Relaxed crystal structures

BaPdBi (P-6m2), relaxed in r2SCAN:
{"group": "P-6m2", "cell": {"a": 4.73, "c": 4.92}, "sites": [["Ba", "1a", 0, 0, 0], ["Pd", "1d", "1/3", "2/3", 0.5], ["Bi", "1f", "2/3", "1/3", 0.5]]}

BaPdBi3 (I4mm), relaxed in r2SCAN:
{"group": "I4mm", "cell": {"a": 5.141, "c": 12.03}, "sites": [["Ba", "2a", 0, 0, 0], ["Pd", "2a", 0, 0, 0.669], ["Bi", "2a", 0, 0, 0.4415], ["Bi", "4b", 0, 0.5, 0.2573]]}

BaRhBi3 (I4mm), relaxed in PBE:
{"group": "I4mm", "cell": {"a": 5.218, "c": 11.357}, "sites": [["Ba", "2a", 0, 0, 0], ["Rh", "2a", 0, 0, 0.6728], ["Bi", "2a", 0, 0, 0.4355], ["Bi", "4b", 0, 0.5, 0.2564]]}

BaRhBi3 (I4mm), relaxed in r2SCAN:
{"group": "I4mm", "cell": {"a": 5.221, "c": 11.071}, "sites": [["Ba", "2a", 0, 0, 0], ["Rh", "2a", 0, 0, 0.674], ["Bi", "2a", 0, 0, 0.4314], ["Bi", "4b", 0, 0.5, 0.255]]}

Ba2PtBi2 (Imm2), relaxed in PBE:
{"group": "Imm2", "cell": {"a": 4.667, "b": 10.186, "c": 7.49}, "sites": [["Ba", "4d", 0, 0.2287, 0.457], ["Bi", "2a", 0, 0, 0.0614], ["Pt", "2b", 0.5, 0, 0.2806], ["Bi", "2b", 0.5, 0, 0.6467]]}

Ba2SnBi2 (Imm2), relaxed in PBE:
{"group": "Imm2", "cell": {"a": 4.923, "b": 10.401, "c": 7.592}, "sites": [["Ba", "4d", 0, 0.2191, 0.48], ["Bi", "2a", 0, 0, 0.017], ["Sn", "2b", 0.5, 0, 0.2777], ["Bi", "2b", 0.5, 0, 0.6853]]}

Ba2AuBi2 (Imm2), relaxed in PBE:
{"group": "Imm2", "cell": {"a": 4.715, "b": 9.914, "c": 8.235}, "sites": [["Ba", "4d", 0, 0.2395, 0.405], ["Bi", "2a", 0, 0, 0.0474], ["Au", "2b", 0.5, 0, 0.2454], ["Bi", "2b", 0.5, 0, 0.5891]]}

Ba2PtBi2 (Imm2), relaxed in r2SCAN:
{"group": "Imm2", "cell": {"a": 4.649, "b": 10.091, "c": 7.657}, "sites": [["Ba", "4d", 0, 0.2359, 0.457], ["Bi", "2a", 0, 0, 0.0846], ["Pt", "2b", 0.5, 0, 0.286], ["Bi", "2b", 0.5, 0, 0.6378]]}

Ba3Pt2Bi3 (Cm), relaxed in r2SCAN:
{"group": "Cm", "cell": {"a": 12.824, "b": 4.636, "c": 9.527, "beta": 98}, "sites": [["Ba", "2a", 0.281, 0, 0.912], ["Ba", "2a", 0.9497, 0, 0.5864], ["Ba", "2a", 0.6249, 0, 0.256], ["Bi", "2a", 0.0039, 0, -0.0233], ["Pt", "2a", 0.5656, 0, 0.8675], ["Bi", "2a", 0.6736, 0, 0.6385], ["Pt", "2a", 0.2311, 0, 0.5153], ["Bi", "2a", 0.3474, 0, 0.3011]]}

Ba2RhBi2 (Imm2), relaxed in r2SCAN:
{"group": "Imm2", "cell": {"a": 4.804, "b": 9.842, "c": 7.922}, "sites": [["Ba", "4d", 0, 0.252, 0.457], ["Bi", "2a", 0, 0, 0.1293], ["Rh", "2b", 0.5, 0, 0.2712], ["Bi", "2b", 0.5, 0, 0.6044]]}

Ba2PdBi4 (Amm2), relaxed in r2SCAN:
{"group": "Amm2", "cell": {"a": 4.941, "b": 5.021, "c": 19.235}, "sites": [["Ba", "2a", 0, 0, 0.103], ["Ba", "2b", 0.5, 0, 0.8933], ["Pd", "2a", 0, 0, 0.309], ["Bi", "2a", 0, 0, 0.454], ["Bi", "2b", 0.5, 0, 0.5522], ["Bi", "2a", 0, 0, 0.7423], ["Bi", "2b", 0.5, 0, 0.2449]]}

Ba2AuBi4 (Amm2), relaxed in PBE:
{"group": "Amm2", "cell": {"a": 4.853, "b": 5.144, "c": 19.712}, "sites": [["Ba", "2a", 0, 0, 0.103], ["Ba", "2b", 0.5, 0, 0.897], ["Au", "2a", 0, 0, 0.3258], ["Bi", "2a", 0, 0, 0.4704], ["Bi", "2b", 0.5, 0, 0.5825], ["Bi", "2a", 0, 0, 0.7415], ["Bi", "2b", 0.5, 0, 0.2435]]}

Ba2PtBi4 (Amm2), relaxed in r2SCAN:
{"group": "Amm2", "cell": {"a": 4.978, "b": 4.986, "c": 19.252}, "sites": [["Ba", "2a", 0, 0, 0.103], ["Ba", "2b", 0.5, 0, 0.8939], ["Pt", "2a", 0, 0, 0.3096], ["Bi", "2a", 0, 0, 0.4546], ["Bi", "2b", 0.5, 0, 0.5518], ["Bi", "2a", 0, 0, 0.7442], ["Bi", "2b", 0.5, 0, 0.2456]]}
